Relaxed structures from a DFT study of the reaction C3H9OSi* + H* → C3H10OSi at a full inhibitor layer of chlorotrimethylsilane (bound by SiMe3Cl + H* → SiC3H9* + HCl; 2.5 per nm²) on amorphous HfO2 with 6.7 OH per nm²

They can include metastable forms and reference structures, such as a clean host or a free molecule. Learned potentials proposed many of the starting structures, and made any amorphous part.

A slab (C6H28Hf28O62Si2), relaxed in r2SCAN+rVV10 with the first 49 atoms held:
126
Lattice="11.0452 0 0 -0.3012 10.8186 0 0 0 32.5" pbc="T T F"
H 3.936 6.808 6
O 4.147 7.473 6.655
H 0.503 1.544 7.021
H 2.618 3.776 7.005
O 1.034 0.885 7.479
O 1.971 3.436 7.627
H 6.892 8.544 7.691
O 1.544 9.102 7.869
O 9.528 8.735 8.066
Hf 3.057 7.979 8.209
H 4.377 10.627 8.22
O 2.018 6.307 8.3
O 4.565 9.685 8.312
O 6.901 8.257 8.61
Hf -0.088 9.996 8.559
O 10.165 4.413 8.75
Hf 2.333 1.742 8.914
O 4.261 1.958 8.916
Hf 1.026 4.792 8.981
H 6.879 6.044 8.958
O 9.872 0.572 9.287
O 6.962 5.309 9.578
O 7.571 2.533 9.751
Hf 8.725 8.243 9.782
O 1.72 0.124 9.932
Hf 5.617 9.168 10.042
O 1.548 3.061 10.13
Hf 8.717 4.309 10.109
O 3.958 7.954 10.117
Hf 5.618 2.347 10.356
O 9.403 6.454 10.389
O 10.53 9.066 10.431
O 5.564 0.263 10.567
Hf 8.797 1.012 10.78
O 7.66 9.826 10.836
O 0.983 5.385 10.872
O 5.046 4.194 10.951
O 6.887 7.56 10.973
O 9.74 2.813 11.216
Hf 6.206 5.764 11.69
O 1.466 8.172 11.661
Hf 0.733 10.249 11.7
Hf -0.152 6.857 11.828
Hf 0.517 3.438 11.92
O 7.726 4.499 11.956
O 4.279 2.079 12.061
O 6.846 1.814 12.203
Hf 3.387 7.977 12.179
O 5.192 9.052 12.168
O 9.952 0.15 12.27
O 0.972 1.469 12.342
O 4.177 6.118 12.329
O 10.306 5.045 12.607
O 2.795 10.178 12.566
Hf 5.159 0.31 12.653
Hf 7.391 8.705 12.744
Hf 4.031 3.995 12.803
O 9.414 8.089 12.809
O 2.081 3.829 13.114
O 6.754 6.893 13.469
O 6.699 10.458 13.49
Hf 7.502 3.132 13.595
O 5.811 4.295 13.599
O 0.465 9.904 13.744
O 0.416 6.891 13.927
Hf 10.79 1.047 13.989
O -0.084 3.156 14.235
O 8.873 1.723 14.261
O 3.043 8.1 14.255
O 4.464 0.125 14.55
Hf 10.238 5.183 14.59
O 8.306 4.699 14.8
Hf 10.178 8.594 14.76
Hf 2.29 10.094 14.765
H 5.885 4.864 14.867
O 3.193 5.144 14.867
O 7.945 8.777 14.854
O 6.545 1.872 15.004
Hf 7.912 0.159 15.137
O 1.567 1.226 15.079
O 3.916 2.862 15.089
Hf 1.819 3.309 15.104
Hf 7.417 6.71 15.369
Hf 1.982 6.797 15.399
O 9.631 10.525 15.408
O 9.462 6.852 15.638
O 0.793 5.085 15.788
O 5.927 5.293 15.829
O 1.033 8.591 15.882
Hf 4.963 1.399 16.13
Hf 4.231 4.466 16.526
O 3.145 10.732 16.715
O 6.706 0.069 16.865
O 6.426 7.579 16.88
H 6.488 8.535 16.974
O 2.363 3.539 17.148
O 3.32 6.378 17.12
H 3.985 7.049 17.34
O 5.049 2.885 17.44
H 2.549 10.782 17.47
H 9.141 1.792 17.616
H 7.68 2.713 18.026
H 10.376 3.973 18.022
H 8.993 9.624 18.049
H 0.891 1.098 18.078
C 8.316 1.88 18.335
Si 7.343 0.29 18.409
H 0.235 5.398 18.52
Si 1.672 3.39 18.646
C 0.072 4.34 18.735
H 7.691 8.733 18.849
C 8.196 9.699 18.796
C 1.36 1.57 18.948
H 2.3 1.053 19.166
H 8.768 2.127 19.299
H 5.288 1.233 19.394
H 5.007 10.278 19.528
C 5.918 0.364 19.601
H 10.682 4.257 19.735
H 3.048 5.131 19.745
H 0.701 1.411 19.806
H 3.844 3.548 19.825
H 8.681 9.88 19.76
C 2.881 4.061 19.897
H 6.273 0.445 20.631
H 2.506 3.932 20.915
